Relaxed crystal structures

CsPaF6 (R-3), relaxed in r2SCAN:
{"group": "R-3", "cell": {"a": 8.017, "c": 8.333}, "sites": [["Cs", "3a", 0, 0, 0], ["Pa", "3b", 0, 0, 0.5], ["F", "18f", 0.0444, 0.2275, 0.6529]]}
